Relaxed structures from a DFT study of Nb5Si3 (I4/mcm)

They can include metastable forms and reference structures, such as a clean host or a free molecule. Learned potentials proposed many of the starting structures, and made any amorphous part.

A crystal (Nb5Si3), relaxed in rev-vdW-DF2:
{"group": "I4/mcm", "cell": {"a": 6.586, "c": 11.88}, "sites": [["Nb", "4c", 0, 0, 0], ["Nb", "16l", 0.1659, 0.3341, 0.1494], ["Si", "4a", 0, 0, 0.25], ["Si", "8h", 0.1295, 0.3705, 0.5]]}
